Relaxed surfaces of Mn5PdPt4 (P4/m)

Miller indices refer to the conventional cell with roughly a = 6.3 Å, c = 3.6 Å. A slab's termination, or an adsorbate's site, needn't be the most stable one. Unless it was free, the lattice is the bulk crystal's, which may come from another functional.

A (310) slab (30 Mn, 6 Pd and 24 Pt atoms), relaxed in r2SCAN:
60
Lattice="3.6507 0 0 0 20.0578 0 0 0 24.3187" pbc="T T F"
Mn 1.825 14.02 7.028
Mn 1.825 2.07 7.09
Mn 1.825 6.039 7.064
Mn 1.825 10.03 7.063
Mn 1.825 17.984 7.094
Pt 0 4.027 7.247
Pt 0 12.043 7.246
Pt 0 16.009 7.246
Pd 0 20.054 7.182
Pt 0 8.038 7.258
Pt 0 1.994 9.128
Mn 1.825 4.025 9.144
Mn 1.825 8.032 9.146
Mn 1.825 12.028 9.141
Mn 1.825 16.034 9.141
Pt 0 18.052 9.12
Mn 1.825 20.054 9.108
Pt 0 6.03 9.156
Pt 0 10.036 9.163
Pd 0 14.031 9.163
Pt 0 0.002 11.129
Mn 1.825 2.003 11.133
Mn 1.825 18.052 11.138
Pt 0 4.011 11.155
Mn 1.825 6.016 11.158
Pd 0 8.03 11.171
Mn 1.825 10.036 11.171
Pt 0 12.028 11.167
Mn 1.825 14.036 11.166
Pt 0 16.046 11.154
Pd 0 1.999 13.148
Mn 1.825 20.05 13.147
Mn 1.825 4.013 13.16
Pt 0 6.018 13.163
Mn 1.825 8.026 13.185
Pt 0 10.027 13.19
Mn 1.825 12.034 13.181
Pt 0 14.041 13.165
Mn 1.825 16.051 13.153
Pt 0 18.059 13.153
Mn 1.825 1.997 15.172
Pt 0 3.999 15.162
Mn 1.825 6.004 15.175
Pt 0 8.035 15.191
Mn 1.825 10.032 15.211
Pt 0 12.034 15.198
Mn 1.825 14.053 15.179
Pd 0 16.056 15.156
Mn 1.825 18.058 15.178
Pt 0 20.051 15.156
Pt 0 1.991 17.06
Pt 0 6.002 17.072
Pd 0 10.032 17.137
Pt 0 14.077 17.073
Pt 0 18.043 17.073
Mn 1.825 7.959 17.229
Mn 1.825 12.102 17.225
Mn 1.825 -0.001 17.256
Mn 1.825 3.99 17.254
Mn 1.825 16.067 17.292

A (111) slab (40 Mn, 8 Pd and 32 Pt atoms), relaxed in r2SCAN:
80
Lattice="8.9701 0 0 0 11.566 0 0 0 25.6053" pbc="T T F"
Pd 4.437 8.247 7.327
Mn 0.946 5.124 7.528
Mn 5.379 10.76 7.507
Pt 6.204 1.723 7.879
Pt 1.773 7.562 7.85
Mn 7.135 4.219 7.994
Mn 2.65 10.046 7.956
Pt 3.563 0.969 8.348
Pt 8.054 6.755 8.323
Mn 4.446 3.527 8.486
Mn 8.933 9.312 8.487
Pt 0.92 0.269 8.913
Pt 5.405 6.043 8.86
Mn 1.789 2.784 9.078
Mn 6.305 8.579 9.106
Pt 2.732 5.303 9.364
Pt 7.211 11.106 9.352
Mn 8.101 2.081 9.616
Mn 3.599 7.85 9.711
Pd 0.005 4.573 9.942
Pd 4.491 10.372 9.985
Mn 0.881 7.152 10.243
Mn 5.371 1.371 10.264
Pt 6.283 3.895 10.541
Pt 1.796 9.675 10.548
Mn 2.682 0.681 10.82
Mn 7.16 6.461 10.804
Pt 3.585 3.221 11.111
Pt 8.07 9.005 11.108
Mn 4.498 5.763 11.376
Mn 0 11.551 11.372
Pt 0.899 2.53 11.672
Pt 5.392 8.31 11.693
Mn 1.807 5.068 11.933
Mn 6.291 10.855 11.934
Pt 7.18 1.835 12.225
Pt 2.691 7.608 12.238
Mn 8.072 4.374 12.519
Mn 3.587 10.152 12.522
Pd 4.487 1.135 12.809
Pd 8.968 6.91 12.797
Mn 5.383 3.671 13.087
Mn 0.898 9.459 13.084
Pt 1.794 0.437 13.368
Pt 6.275 6.21 13.381
Mn 2.678 2.976 13.672
Mn 7.164 8.756 13.672
Pt 3.586 5.515 13.934
Pt 8.063 11.301 13.913
Mn 8.957 2.282 14.23
Mn 4.485 8.059 14.233
Pt 0.9 4.823 14.494
Pt 5.385 10.606 14.497
Mn 6.295 1.584 14.802
Mn 1.803 7.364 14.786
Pt 7.172 4.15 15.065
Pt 2.689 9.936 15.058
Mn 8.084 6.674 15.342
Mn 3.604 0.893 15.363
Pd 8.964 9.239 15.62
Pd 4.48 3.472 15.663
Mn 0.887 0.195 15.895
Mn 5.354 5.964 15.99
Pt 1.753 2.743 16.242
Pt 6.245 8.505 16.254
Mn 2.696 5.261 16.528
Mn 7.15 11.032 16.5
Pt 8.051 2.003 16.746
Pt 3.565 7.776 16.692
Mn 0.039 4.518 17.12
Mn 4.523 10.3 17.119
Pt 5.401 1.29 17.283
Pt 0.921 7.076 17.258
Mn 6.32 3.826 17.612
Mn 1.835 9.565 17.649
Pt 7.251 6.322 17.727
Pt 2.712 0.483 17.755
Mn 3.539 2.921 18.078
Mn 8.076 8.851 18.099
Pd 0.048 11.365 18.279

A (312) slab (40 Mn, 8 Pd and 32 Pt atoms), relaxed in r2SCAN:
80
Lattice="9.6845 0 0 2.7524 11.2338 0 0 0 23.7367" pbc="T T F"
Mn 8.73 2.201 7.143
Mn 2.103 6.683 7.144
Mn 5.14 11.16 7.145
Mn 5.409 4.417 7.166
Mn 8.487 8.973 7.168
Pt 3.909 2.202 7.313
Pt 10.262 4.461 7.31
Pd 6.955 6.71 7.263
Pt 3.641 8.935 7.31
Pt 9.995 11.207 7.315
Pd 1.371 2.032 8.443
Mn 6.234 2.064 8.447
Mn 2.909 4.313 8.423
Pt 7.728 4.28 8.437
Pt 4.415 6.512 8.445
Pt 10.77 8.762 8.434
Pt 7.44 11.012 8.44
Mn 12.317 11.044 8.436
Mn 9.276 6.558 8.453
Mn 5.949 8.801 8.462
Pt 8.574 1.932 9.846
Mn 6.764 6.424 9.833
Pd 8.283 8.669 9.85
Pt 4.965 10.926 9.848
Mn 3.727 1.931 9.856
Pt 5.244 4.186 9.853
Mn 10.083 4.176 9.854
Pt 1.924 6.424 9.851
Mn 3.442 8.67 9.857
Mn 9.802 10.917 9.854
Mn 1.234 1.826 11.189
Pt 6.072 1.824 11.187
Pd 2.753 4.075 11.187
Mn 7.597 4.076 11.176
Mn 4.275 6.326 11.175
Pt 9.118 6.317 11.183
Pt 5.791 8.561 11.199
Mn 10.641 8.565 11.177
Mn 7.307 10.818 11.178
Pt 12.15 10.815 11.18
Pt 3.587 1.719 12.549
Mn 8.425 1.717 12.547
Pt 6.62 6.216 12.537
Pd 9.659 10.703 12.549
Mn 5.104 3.959 12.558
Pt 9.946 3.963 12.556
Mn 1.77 6.212 12.559
Pt 3.293 8.46 12.553
Mn 8.136 8.452 12.561
Mn 4.814 10.701 12.56
Pt 1.085 1.612 13.89
Mn 5.931 1.613 13.88
Mn 2.609 3.86 13.882
Pt 7.446 3.852 13.888
Pd 4.128 6.108 13.886
Mn 8.969 6.107 13.879
Mn 5.647 8.353 13.903
Pt 10.487 8.353 13.885
Pt 7.168 10.591 13.884
Mn 12.013 10.601 13.882
Mn 3.425 1.48 15.289
Pd 8.287 1.511 15.293
Mn 9.779 3.733 15.3
Pt 4.971 3.765 15.297
Pt 1.641 6.015 15.302
Mn 6.462 5.976 15.274
Mn 3.135 8.219 15.283
Pt 7.996 8.265 15.292
Pt 4.683 10.497 15.299
Mn 9.502 10.464 15.313
Pt 5.75 1.341 16.423
Pt 2.416 3.57 16.421
Pt 8.77 5.842 16.426
Pt 11.833 10.316 16.426
Pd 5.456 8.067 16.473
Mn 0.928 1.342 16.593
Mn 7.271 3.617 16.591
Mn 3.924 5.804 16.568
Mn 10.308 8.094 16.592
Mn 7.003 10.36 16.57

A (100) slab (20 Mn, 4 Pd and 16 Pt atoms), relaxed in r2SCAN:
40
Lattice="3.6507 0 0 0 12.6856 0 0 0 26.9656" pbc="T T F"
Pd 0 12.661 7.299
Mn 1.825 1.906 7.766
Mn 1.825 8.405 7.798
Pt 0 3.711 8.501
Pt 0 10.125 8.462
Mn 1.825 5.683 8.925
Mn 1.825 12.01 9.059
Pt 0 7.552 9.552
Pt 0 1.228 9.718
Mn 1.825 3.169 10.314
Mn 1.825 9.511 10.306
Pt 0 5.106 10.912
Pt 0 11.428 11.011
Mn 1.825 6.989 11.509
Mn 1.825 0.627 11.612
Pt 0 2.538 12.222
Pt 0 8.876 12.196
Mn 1.825 4.438 12.821
Mn 1.825 10.773 12.875
Pd 0 6.341 13.433
Pd 0 0.002 13.532
Mn 1.825 1.905 14.145
Mn 1.825 8.255 14.091
Pt 0 3.805 14.744
Pt 0 10.152 14.77
Mn 1.825 5.716 15.353
Mn 1.825 12.039 15.457
Pt 0 7.6 15.955
Pt 0 1.236 16.054
Mn 1.825 3.174 16.651
Mn 1.825 9.517 16.66
Pt 0 5.115 17.248
Pt 0 11.476 17.414
Mn 1.825 7.019 17.907
Mn 1.825 0.659 18.041
Pt 0 2.632 18.465
Pt 0 8.904 18.503
Mn 1.825 4.437 19.199
Mn 1.825 10.624 19.168
Pd 0 6.367 19.666

A (210) slab (40 Mn, 8 Pd and 32 Pt atoms), relaxed in r2SCAN:
80
Lattice="3.6507 0 0 0 28.366 0 0 0 25.6264" pbc="T T F"
Pd 0 22.714 7.299
Mn 1.825 6.316 7.434
Mn 1.825 20.717 7.425
Pt 0 4.473 7.841
Pt 0 18.774 7.812
Mn 1.825 2.475 7.927
Mn 1.825 16.759 7.866
Pt 0 14.813 8.328
Pt 0 0.564 8.42
Mn 1.825 12.785 8.418
Mn 1.825 26.911 8.493
Pt 0 10.839 8.889
Pt 0 25.007 8.929
Mn 1.825 8.834 8.962
Mn 1.825 23.045 9.145
Pt 0 6.877 9.264
Pt 0 21.032 9.44
Mn 1.825 4.807 9.707
Mn 1.825 19.031 9.691
Pd 0 2.805 10.024
Pd 0 17.045 9.959
Mn 1.825 15.049 10.204
Mn 1.825 0.819 10.304
Pt 0 13.071 10.495
Pt 0 27.217 10.596
Mn 1.825 11.068 10.759
Mn 1.825 25.245 10.851
Pt 0 9.054 11.028
Pt 0 23.259 11.18
Mn 1.825 7.093 11.314
Mn 1.825 21.293 11.428
Pt 0 5.109 11.659
Pt 0 19.302 11.689
Mn 1.825 17.311 11.95
Mn 1.825 3.108 11.996
Pt 0 15.325 12.196
Pt 0 1.12 12.302
Mn 1.825 13.335 12.477
Mn 1.825 27.514 12.593
Pd 0 11.341 12.752
Pd 0 25.534 12.875
Mn 1.825 9.362 13.033
Mn 1.825 23.541 13.149
Pt 0 7.389 13.324
Pt 0 21.55 13.431
Mn 1.825 5.401 13.631
Mn 1.825 19.565 13.677
Pt 0 17.573 13.938
Pt 0 3.4 13.967
Mn 1.825 15.583 14.199
Mn 1.825 1.417 14.313
Pt 0 13.616 14.447
Pt 0 27.822 14.598
Mn 1.825 11.631 14.776
Mn 1.825 25.808 14.868
Pt 0 9.659 15.031
Pt 0 23.805 15.132
Mn 1.825 7.691 15.323
Mn 1.825 21.827 15.422
Pd 0 5.704 15.603
Pd 0 19.831 15.668
Mn 1.825 3.703 15.92
Mn 1.825 17.845 15.936
Pt 0 15.843 16.187
Pt 0 1.633 16.363
Mn 1.825 13.83 16.482
Pt 0 11.868 16.698
Pt 0 26.037 16.738
Mn 1.825 28.041 16.665
Mn 1.825 9.964 17.133
Pt 0 7.945 17.207
Mn 1.825 24.09 17.209
Pt 0 22.062 17.299
Mn 1.825 6.035 17.699
Pt 0 4.037 17.786
Pt 0 18.101 17.814
Mn 1.825 20.116 17.76
Mn 1.825 2.194 18.193
Mn 1.825 16.159 18.201
Pd 0 14.161 18.328

A (101) slab (40 Mn, 8 Pd and 32 Pt atoms), relaxed in r2SCAN:
80
Lattice="9.6845 0 0 1.3762 9.5863 0 0 0 26.3051" pbc="T T F"
Mn 6.399 2.969 7.268
Pt 1.583 3.128 7.333
Mn 2.244 7.762 7.268
Pt 7.113 7.921 7.333
Mn 9.809 1.003 7.768
Mn 5.655 5.796 7.768
Pt 4.96 0.917 7.899
Pt 10.49 5.71 7.899
Pd 4.135 3.608 8.372
Mn 8.965 3.595 8.384
Mn 4.811 8.388 8.384
Pd 9.666 8.401 8.372
Mn 2.634 1.427 8.964
Pt 7.52 1.424 9.008
Pt 3.365 6.217 9.008
Mn 8.165 6.22 8.964
Pt 6.661 4.115 9.625
Pt 2.507 8.908 9.625
Mn 1.809 4.073 9.7
Mn 7.34 8.866 9.7
Pt 0.296 1.913 10.339
Mn 5.124 1.944 10.285
Mn 0.97 6.737 10.285
Pt 5.826 6.706 10.339
Mn 4.298 4.55 10.93
Pt 9.135 4.565 10.94
Mn 9.828 9.343 10.93
Pt 4.981 9.358 10.94
Mn 7.612 2.402 11.545
Mn 3.458 7.195 11.545
Pd 2.779 2.396 11.583
Pd 8.309 7.189 11.583
Mn 1.253 0.232 12.2
Pt 6.096 0.253 12.198
Pt 1.942 5.046 12.198
Mn 6.784 5.025 12.2
Mn 0.42 2.897 12.834
Pt 5.274 2.889 12.84
Pt 1.119 7.682 12.84
Mn 5.951 7.69 12.834
Mn 3.76 0.725 13.471
Pt 8.591 0.734 13.466
Pt 4.437 5.527 13.466
Mn 9.29 5.518 13.471
Mn 2.926 3.391 14.105
Pt 7.768 3.37 14.107
Pt 3.614 8.163 14.107
Mn 8.457 8.184 14.105
Pd 1.401 1.227 14.722
Pd 6.932 6.02 14.722
Mn 6.252 1.221 14.76
Mn 2.098 6.014 14.76
Pt 0.575 3.85 15.365
Mn 5.412 3.866 15.375
Pt 6.106 8.644 15.365
Mn 1.258 8.659 15.375
Pt 3.884 1.71 15.966
Mn 8.74 1.679 16.02
Mn 4.586 6.472 16.02
Pt 9.414 6.503 15.966
Mn 7.901 4.343 16.605
Mn 3.747 9.136 16.605
Pt 3.049 4.301 16.68
Pt 8.58 9.094 16.68
Mn 1.545 2.196 17.341
Pt 6.345 2.199 17.297
Pt 2.191 6.992 17.297
Mn 7.076 6.989 17.341
Pd 0.045 0.014 17.933
Mn 4.9 0.028 17.921
Mn 0.745 4.821 17.921
Pd 5.575 4.808 17.933
Pt 8.904 2.705 18.406
Pt 4.75 7.499 18.406
Mn 4.055 2.62 18.538
Mn 9.585 7.413 18.538
Pt 2.597 0.494 18.972
Mn 7.466 0.654 19.037
Pt 8.128 5.288 18.972
Mn 3.312 5.447 19.037
